Relaxed structures: P4/nmm LaCuOSe(100) on P63/mmc MoSe2(0001)

3 cells of LaCuOSe(100) on 11 of MoSe2(0001), with [001] along [5-4-10]; the film is strained by +2.0% and −3.5% in the plane and +0.7% along its normal. The learned potential PET-MAD placed the film on the substrate, for up to three pairs of terminations. DFT then relaxed up to 6 Å on each side of the interface, with the rest of the substrate held and the rest of the film rigid, and the same atoms of each slab alone.

The interface (27 Cu, 27 La, 44 Mo, 27 O and 115 Se atoms), relaxed in r2SCAN+rVV10:
240
Lattice="-1.655 8.5995 0 -11.5849 -2.8665 0 0 0 56" pbc="T T F"
Se -9.925 -1.911 6.778
Se -11.58 0.955 6.778
Se -8.27 0.955 6.778
Se -4.96 0.955 6.778
Se -1.65 0.955 6.778
Se -9.925 3.822 6.778
Se -6.615 3.822 6.778
Se -3.305 3.822 6.778
Se -8.27 6.688 6.778
Se -4.96 6.688 6.778
Se -1.65 6.688 6.778
Mo -11.582 -0.956 8.433
Mo -8.272 -0.956 8.433
Mo -4.962 -0.956 8.433
Mo -9.927 1.91 8.433
Mo -6.617 1.91 8.433
Mo -3.307 1.91 8.433
Mo -11.582 4.777 8.433
Mo -8.272 4.777 8.433
Mo -4.962 4.777 8.433
Mo -1.652 4.777 8.433
Mo -3.307 7.643 8.433
Se -9.928 -1.912 10.082
Se -11.582 0.954 10.082
Se -8.273 0.954 10.082
Se -4.963 0.954 10.082
Se -1.653 0.954 10.082
Se -9.928 3.821 10.082
Se -6.617 3.821 10.082
Se -3.308 3.821 10.082
Se -8.273 6.687 10.082
Se -4.963 6.687 10.082
Se -1.653 6.687 10.082
Se -11.585 -0.955 13.367
Se -8.275 -0.956 13.367
Se -4.965 -0.955 13.367
Se -9.93 1.911 13.367
Se -6.62 1.911 13.367
Se -3.31 1.911 13.367
Se -11.585 4.777 13.367
Se -8.275 4.778 13.367
Se -4.965 4.777 13.367
Se -1.655 4.777 13.367
Se -3.31 7.644 13.367
Mo -9.93 -1.911 15.026
Mo -11.585 0.956 15.026
Mo -8.275 0.956 15.026
Mo -4.965 0.956 15.026
Mo -1.655 0.956 15.026
Mo -9.93 3.822 15.026
Mo -6.62 3.822 15.026
Mo -3.31 3.822 15.026
Mo -8.275 6.689 15.026
Mo -4.965 6.689 15.026
Mo -1.655 6.689 15.026
Se -11.585 -0.955 16.685
Se -8.275 -0.956 16.685
Se -4.965 -0.955 16.685
Se -9.93 1.911 16.685
Se -6.62 1.911 16.685
Se -3.31 1.911 16.685
Se -11.585 4.777 16.685
Se -8.275 4.778 16.685
Se -4.965 4.777 16.685
Se -1.655 4.777 16.685
Se -3.31 7.644 16.685
Se -9.93 -1.911 19.93
Se -11.585 0.956 19.93
Se -8.275 0.956 19.93
Se -4.965 0.956 19.93
Se -1.655 0.956 19.93
Se -9.93 3.822 19.93
Se -6.62 3.822 19.93
Se -3.31 3.822 19.93
Se -8.275 6.689 19.93
Se -4.965 6.689 19.93
Se -1.655 6.689 19.93
Mo -11.585 -0.955 21.589
Mo -8.275 -0.956 21.589
Mo -4.965 -0.955 21.589
Mo -9.93 1.911 21.589
Mo -6.62 1.911 21.589
Mo -3.31 1.911 21.589
Mo -11.585 4.777 21.589
Mo -8.275 4.778 21.589
Mo -4.965 4.777 21.589
Mo -1.655 4.777 21.589
Mo -3.31 7.644 21.589
Se -9.93 -1.911 23.248
Se -11.585 0.956 23.248
Se -8.275 0.956 23.248
Se -4.965 0.956 23.248
Se -1.655 0.956 23.248
Se -9.93 3.822 23.248
Se -6.62 3.822 23.248
Se -3.31 3.822 23.248
Se -8.275 6.689 23.248
Se -4.965 6.689 23.248
Se -1.655 6.689 23.248
Se -11.599 -0.954 26.463
Se -8.263 -0.954 26.475
Se -4.963 -0.959 26.513
Se -9.934 1.907 26.468
Se -6.624 1.913 26.498
Se -3.329 1.918 26.496
Se -11.604 4.766 26.459
Se -8.278 4.778 26.48
Se -4.977 4.786 26.502
Se -1.671 4.785 26.48
Se -3.332 7.632 26.494
Mo -9.933 -1.919 28.099
Mo -11.593 0.964 28.122
Mo -8.289 0.956 28.139
Mo -1.662 0.951 28.127
Mo -9.949 3.818 28.121
Mo -8.285 6.678 28.148
Mo -1.664 6.689 28.146
Mo -4.978 0.957 28.161
Mo -6.634 3.824 28.152
Mo -3.315 3.838 28.152
Mo -4.971 6.681 28.177
Se -11.574 -0.961 29.757
Se -8.296 -0.965 29.791
Se -4.979 -0.96 29.826
Se -9.946 1.915 29.794
Se -6.646 1.913 29.815
Se -3.305 1.922 29.787
Se -11.591 4.793 29.774
Se -8.311 4.764 29.786
Se -4.978 4.764 29.823
Se -1.645 4.781 29.807
Se -3.307 7.656 29.817
O -8.496 0.756 32.824
O -4.629 1.671 32.829
O -0.781 2.656 32.842
Se -3.322 5.446 32.829
La -10.176 -0.737 32.912
La -6.32 0.198 32.911
La -2.446 1.138 32.931
Se -11.028 3.471 32.865
Se -7.151 4.473 32.872
Cu -9.367 5.037 33.423
Cu -5.504 6.033 33.449
Cu -1.636 6.964 33.424
O -10.469 0.481 34.824
O -6.608 1.435 34.824
La -8.825 2.16 34.765
O -2.749 2.39 34.824
La -4.965 3.107 34.756
La -1.108 4.071 34.757
Se -7.965 -1.765 34.972
Se -4.1 -0.796 35.002
Se -0.23 0.15 34.984
Cu -11.27 4.723 35.017
Cu -7.417 5.679 35.033
Cu -3.543 6.644 35.02
La -10.204 -0.657 36.937
La -6.342 0.299 36.938
O -8.559 1.042 36.895
La -2.479 1.255 36.94
O -4.697 2.001 36.895
O -0.835 2.956 36.894
Cu -9.487 5.259 36.925
Cu -5.628 6.211 36.93
Cu -1.766 7.168 36.93
Se -11.062 3.335 36.979
Se -7.202 4.286 36.983
Se -3.34 5.245 36.973
Se -7.976 -1.835 38.961
Se -4.114 -0.88 38.961
Se -0.253 0.076 38.961
O -10.472 0.53 38.961
O -6.61 1.486 38.961
La -8.824 2.224 38.961
O -2.748 2.441 38.961
La -4.962 3.179 38.961
La -1.101 4.135 38.961
Cu -11.23 4.845 38.961
Cu -7.368 5.801 38.961
Cu -3.507 6.756 38.961
La -10.197 -0.67 40.997
La -6.335 0.285 40.997
O -8.55 1.023 40.997
La -2.474 1.241 40.997
O -4.688 1.979 40.997
O -0.826 2.934 40.997
Se -11.045 3.388 40.996
Se -7.183 4.344 40.996
Cu -9.445 5.308 40.998
Se -3.322 5.299 40.996
Cu -5.583 6.263 40.998
Cu -1.722 7.219 40.998
Se -7.976 -1.835 43.032
Se -4.114 -0.88 43.032
Se -0.253 0.076 43.032
O -10.472 0.53 43.032
O -6.61 1.486 43.032
La -8.824 2.224 43.032
O -2.748 2.441 43.032
La -4.962 3.179 43.032
La -1.101 4.135 43.032
Cu -11.23 4.845 43.032
Cu -7.368 5.801 43.032
Cu -3.507 6.756 43.032
La -10.198 -0.648 45.03
La -6.337 0.307 45.03
La -2.475 1.263 45.03
Se -11.041 3.301 45.03
Se -7.18 4.256 45.03
Cu -9.45 5.214 45.007
Se -3.318 5.212 45.03
Cu -5.588 6.169 45.007
Cu -1.726 7.125 45.007
O -8.554 1.045 45.109
O -4.692 2 45.109
O -0.831 2.956 45.109
Se -7.941 -1.837 46.951
Se -4.079 -0.881 46.951
Se -0.218 0.074 46.951
Cu -11.213 4.686 47.006
Cu -7.352 5.642 47.006
Cu -3.49 6.597 47.006
O -10.462 0.479 47.172
O -6.601 1.434 47.172
O -2.739 2.389 47.172
La -8.818 2.135 47.264
La -4.957 3.09 47.264
La -1.095 4.045 47.264
Cu -9.296 5.059 48.613
Cu -5.434 6.014 48.613
Cu -1.573 6.97 48.613
La -10.136 -0.866 48.974
La -6.275 0.09 48.974
La -2.413 1.045 48.974
O -8.456 0.624 49.162
O -4.594 1.58 49.162
O -0.732 2.535 49.162
Se -10.97 3.523 49.22
Se -7.109 4.479 49.22
Se -3.247 5.434 49.22

The strained slab of P4/nmm LaCuOSe(100) alone (27 Cu, 27 La, 27 O and 27 Se atoms), relaxed in r2SCAN+rVV10:
108
Lattice="-1.655 8.5995 0 -11.5849 -2.8665 0 0 0 30.24" pbc="T T F"
O -8.46 0.575 6.91
O -4.598 1.53 6.91
O -0.736 2.485 6.91
Se -11.028 3.594 6.898
Se -7.166 4.549 6.898
Se -3.304 5.505 6.898
La -10.146 -0.909 7.131
La -6.285 0.047 7.131
La -2.423 1.002 7.131
Cu -9.344 5.066 7.584
Cu -5.483 6.022 7.584
Cu -1.621 6.978 7.586
La -8.831 2.119 8.821
La -4.969 3.075 8.821
La -1.107 4.03 8.821
O -10.473 0.46 8.913
O -6.611 1.416 8.913
O -2.749 2.371 8.913
Cu -11.248 4.643 9.139
Cu -7.387 5.596 9.138
Cu -3.526 6.551 9.139
Se -7.938 -1.786 9.193
Se -4.076 -0.83 9.193
Se -0.214 0.126 9.194
O -8.566 1.054 10.991
O -4.704 2.009 10.991
O -0.843 2.965 10.991
La -10.209 -0.649 11.076
La -6.348 0.306 11.076
La -2.486 1.262 11.077
Se -11.067 3.3 11.104
Se -7.205 4.256 11.104
Cu -9.495 5.211 11.098
Se -3.344 5.211 11.105
Cu -5.634 6.167 11.097
Cu -1.772 7.122 11.097
Se -7.985 -1.835 13.089
Se -4.123 -0.879 13.089
Se -0.261 0.076 13.089
O -10.48 0.53 13.089
O -6.619 1.486 13.089
La -8.832 2.224 13.088
O -2.757 2.441 13.089
La -4.971 3.18 13.088
La -1.109 4.135 13.088
Cu -11.239 4.846 13.089
Cu -7.377 5.801 13.089
Cu -3.515 6.757 13.089
La -10.206 -0.67 15.125
La -6.344 0.286 15.125
O -8.558 1.024 15.125
La -2.482 1.241 15.125
O -4.697 1.979 15.125
O -0.835 2.935 15.125
Se -11.054 3.389 15.124
Se -7.192 4.344 15.124
Cu -9.453 5.308 15.126
Se -3.33 5.3 15.124
Cu -5.592 6.264 15.126
Cu -1.73 7.219 15.126
Se -7.985 -1.835 17.16
Se -4.123 -0.879 17.16
Se -0.261 0.076 17.16
O -10.48 0.53 17.16
O -6.619 1.486 17.16
La -8.832 2.224 17.16
O -2.757 2.441 17.16
La -4.971 3.18 17.16
La -1.109 4.135 17.16
Cu -11.239 4.846 17.16
Cu -7.377 5.801 17.16
Cu -3.515 6.757 17.16
Cu -9.459 5.214 19.135
Cu -5.597 6.17 19.135
Cu -1.735 7.125 19.135
La -10.207 -0.648 19.158
La -6.345 0.308 19.158
O -8.562 1.045 19.236
La -2.484 1.263 19.158
O -4.701 2.001 19.236
O -0.839 2.956 19.236
Se -11.05 3.301 19.158
Se -7.188 4.257 19.158
Se -3.327 5.212 19.158
Se -7.95 -1.836 21.079
Se -4.088 -0.881 21.079
Se -0.226 0.075 21.079
Cu -11.222 4.687 21.134
Cu -7.361 5.642 21.134
Cu -3.499 6.598 21.134
O -10.471 0.479 21.3
O -6.609 1.434 21.3
O -2.748 2.39 21.3
La -8.827 2.135 21.392
La -4.965 3.09 21.392
La -1.104 4.046 21.392
Cu -9.305 5.059 22.741
Cu -5.443 6.014 22.741
Cu -1.581 6.97 22.741
La -10.145 -0.865 23.102
La -6.283 0.09 23.102
La -2.422 1.046 23.102
O -8.464 0.625 23.29
O -4.603 1.58 23.29
O -0.741 2.536 23.29
Se -10.979 3.524 23.348
Se -7.117 4.479 23.348
Se -3.256 5.435 23.348
